Relaxed surfaces of SrHfO3 (Pnma)

Miller indices refer to the conventional cell with roughly a = 5.8 Å, b = 8.1 Å, c = 5.8 Å. A slab's termination, or an adsorbate's site, needn't be the most stable one. Unless it was free, the lattice is the bulk crystal's, which may come from another functional.

A (001) slab with CO added as an adsorbate (1 C, 16 Hf, 49 O and 16 Sr atoms), relaxed in r2SCAN with the first 24 atoms held:
82
Lattice="5.7977 8.1643 0 -5.7977 8.1643 0 0 0 26.5624" pbc="T T F"
O -1.85 4.128 6.788
O -1.851 8.116 6.791
O 3.946 8.118 6.79
O -1.854 12.294 6.794
O 0.227 2.039 7.359
Sr -3.008 10.203 7.438
O 0.223 10.207 7.361
Sr 2.786 10.205 7.439
Sr -3.019 6.121 7.643
Sr 2.779 6.123 7.643
Hf -0.205 4.037 7.783
O 0.184 6.122 7.773
Hf -0.204 8.208 7.786
Hf 5.593 8.207 7.783
Hf -0.205 12.204 7.785
O 0.185 14.287 7.768
O 1.722 3.916 8.876
O -4.075 8.327 8.873
O 1.724 8.328 8.87
O 1.723 12.083 8.872
O -1.099 3.857 9.505
O -1.096 8.387 9.509
O 4.701 8.382 9.506
O -1.094 12.026 9.51
O -2.722 6.123 10.217
O 3.073 6.122 10.218
Hf -2.933 8.154 10.55
Hf 2.865 4.09 10.551
Sr -0.137 6.12 10.641
Hf 2.864 8.154 10.55
Hf 2.864 12.255 10.551
Sr -0.138 14.288 10.644
Sr 0.181 2.04 10.652
Sr 0.182 10.206 10.653
O -2.966 10.205 10.908
O 2.83 10.205 10.909
O 1.258 4.343 11.806
O -4.54 7.902 11.805
O 1.255 7.9 11.8
O 1.257 12.51 11.802
O -1.642 4.343 12.26
O -1.643 7.904 12.261
O 4.155 7.903 12.261
O -1.642 12.506 12.261
O -0.071 2.04 13.154
O -0.061 10.205 13.153
Sr -3.037 6.123 13.418
Sr 2.76 6.121 13.418
Sr -2.716 10.204 13.408
Sr 3.077 10.205 13.413
Hf -0.034 4.09 13.514
Hf -0.033 8.153 13.511
Hf 5.762 8.155 13.515
Hf -0.033 12.255 13.512
O 0.173 6.122 13.845
O 0.172 14.288 13.844
O 1.806 8.376 14.55
O 1.804 3.858 14.557
O -3.995 8.386 14.558
O 1.805 12.034 14.551
O -1.172 3.921 15.195
O -1.171 8.333 15.191
O 4.627 8.324 15.197
O -1.171 12.077 15.191
Hf 2.702 4.035 16.278
O -2.707 6.127 16.29
O 3.089 6.119 16.289
Hf -3.094 8.21 16.277
Hf 2.695 8.203 16.275
Hf 2.695 12.207 16.276
Sr -0.115 6.118 16.419
Sr -0.116 14.29 16.417
Sr -0.124 2.042 16.643
Sr -0.101 10.205 16.633
O -2.665 10.204 16.716
O 3.105 10.205 16.683
O 1.062 4.132 17.281
O -4.733 8.11 17.287
O 1.051 8.11 17.273
O 1.05 12.3 17.273
C 0.507 1.836 19.486
O 1.185 1.701 20.374

A (001) slab with CO added as an adsorbate (1 C, 16 Hf, 49 O and 16 Sr atoms), relaxed in r2SCAN with the first 24 atoms held:
82
Lattice="5.7977 8.1643 0 -5.7977 8.1643 0 0 0 26.5624" pbc="T T F"
O -1.85 4.128 6.788
O -1.851 8.116 6.791
O 3.946 8.118 6.79
O -1.854 12.294 6.794
O 0.227 2.039 7.359
Sr -3.008 10.203 7.438
O 0.223 10.207 7.361
Sr 2.786 10.205 7.439
Sr -3.019 6.121 7.643
Sr 2.779 6.123 7.643
Hf -0.205 4.037 7.783
O 0.184 6.122 7.773
Hf -0.204 8.208 7.786
Hf 5.593 8.207 7.783
Hf -0.205 12.204 7.785
O 0.185 14.287 7.768
O 1.722 3.916 8.876
O -4.075 8.327 8.873
O 1.724 8.328 8.87
O 1.723 12.083 8.872
O -1.099 3.857 9.505
O -1.096 8.387 9.509
O 4.701 8.382 9.506
O -1.094 12.026 9.51
O -2.722 6.123 10.218
O 3.072 6.123 10.213
Hf -2.931 8.154 10.55
Sr 0.183 2.04 10.648
Hf 2.864 4.092 10.551
Sr -0.137 6.121 10.644
Hf 2.864 8.153 10.55
Hf 2.864 12.254 10.551
Sr -0.139 14.288 10.639
Sr 0.181 10.204 10.654
O -2.965 10.205 10.906
O 2.829 10.204 10.911
O 1.254 4.338 11.802
O -4.541 7.902 11.805
O 1.257 7.903 11.801
O 1.254 12.513 11.8
O -1.645 4.346 12.259
O -1.641 7.909 12.262
O 4.154 7.896 12.261
O -1.644 12.509 12.261
O -0.083 2.037 13.149
O -0.059 10.207 13.158
Sr -3.036 6.128 13.413
Sr 2.764 6.123 13.438
Sr -2.708 10.198 13.4
Sr 3.067 10.196 13.418
Hf -0.038 4.086 13.508
Hf -0.021 8.154 13.517
Hf 5.764 8.156 13.509
Hf -0.033 12.26 13.509
O 0.178 6.118 13.839
O 0.171 14.29 13.851
O 1.806 12.039 14.548
O 1.795 3.831 14.552
O -3.993 8.389 14.555
O 1.793 8.383 14.572
O -1.17 3.926 15.195
O -1.161 8.322 15.2
O 4.623 8.328 15.196
O -1.173 12.076 15.187
O 3.061 6.102 16.24
Hf 2.696 4.021 16.268
O -2.7 6.131 16.295
Hf -3.097 8.21 16.278
Hf 2.727 8.203 16.305
Hf 2.694 12.22 16.272
Sr -0.104 6.118 16.404
Sr -0.128 14.296 16.421
Sr -0.116 2.041 16.628
Sr -0.091 10.207 16.602
O -2.653 10.198 16.71
O 3.109 10.225 16.68
O 1.057 4.122 17.277
O -4.743 8.119 17.275
O 1.07 8.111 17.316
O 1.047 12.307 17.268
C 3.314 7.955 18.748
O 3.181 7.885 19.865

A (001) slab (16 Hf, 48 O and 16 Sr atoms), relaxed in r2SCAN with the first 24 atoms held:
80
Lattice="5.7977 8.1643 0 -5.7977 8.1643 0 0 0 26.5624" pbc="T T F"
O -1.85 4.128 6.788
O -1.851 8.116 6.791
O 3.946 8.118 6.79
O -1.854 12.294 6.794
O 0.227 2.039 7.359
Sr -3.008 10.203 7.438
O 0.223 10.207 7.361
Sr 2.786 10.205 7.439
Sr -3.019 6.121 7.643
Sr 2.779 6.123 7.643
Hf -0.205 4.037 7.783
O 0.184 6.122 7.773
Hf -0.204 8.208 7.786
Hf 5.593 8.207 7.783
Hf -0.205 12.204 7.785
O 0.185 14.287 7.768
O 1.722 3.916 8.876
O -4.075 8.327 8.873
O 1.724 8.328 8.87
O 1.723 12.083 8.872
O -1.099 3.857 9.505
O -1.096 8.387 9.509
O 4.701 8.382 9.506
O -1.094 12.026 9.51
O -2.722 6.122 10.216
O 3.072 6.123 10.215
Hf 2.865 4.091 10.551
Sr -0.136 6.121 10.64
Hf -2.933 8.154 10.551
Hf 2.864 8.154 10.55
Hf 2.864 12.255 10.551
Sr -0.139 14.288 10.642
Sr 0.182 2.039 10.65
Sr 0.181 10.205 10.653
O -2.966 10.205 10.909
O 2.829 10.204 10.909
O 1.258 4.345 11.804
O -4.541 7.901 11.802
O 1.256 7.9 11.802
O 1.257 12.509 11.804
O -1.641 4.343 12.258
O -1.644 7.9 12.261
O 4.157 7.902 12.257
O -1.643 12.51 12.26
O -0.063 2.04 13.151
O -0.071 10.205 13.154
Sr -3.037 6.121 13.421
Sr 2.761 6.124 13.421
Sr -2.72 10.207 13.41
Sr 3.084 10.203 13.412
Hf -0.033 4.091 13.511
Hf -0.036 8.154 13.513
Hf 5.765 8.155 13.511
Hf -0.034 12.255 13.513
O 0.174 6.122 13.848
O 0.176 14.287 13.848
O 1.803 3.864 14.556
O -3.996 8.386 14.556
O 1.803 8.385 14.554
O 1.801 12.019 14.556
O -1.176 3.914 15.189
O -1.174 8.328 15.192
O 4.619 8.33 15.187
O -1.176 12.084 15.19
Hf 2.693 4.04 16.281
O -2.716 6.121 16.286
O 3.087 6.125 16.3
Hf -3.103 8.208 16.279
Hf 2.691 8.208 16.28
Hf 2.694 12.2 16.279
Sr -0.123 6.121 16.418
Sr -0.118 14.288 16.418
Sr -0.112 2.038 16.626
Sr -0.113 10.207 16.628
O -2.674 10.207 16.702
O 3.124 10.203 16.707
O 1.046 4.128 17.273
O -4.747 8.117 17.275
O 1.043 8.117 17.27
O 1.049 12.293 17.275
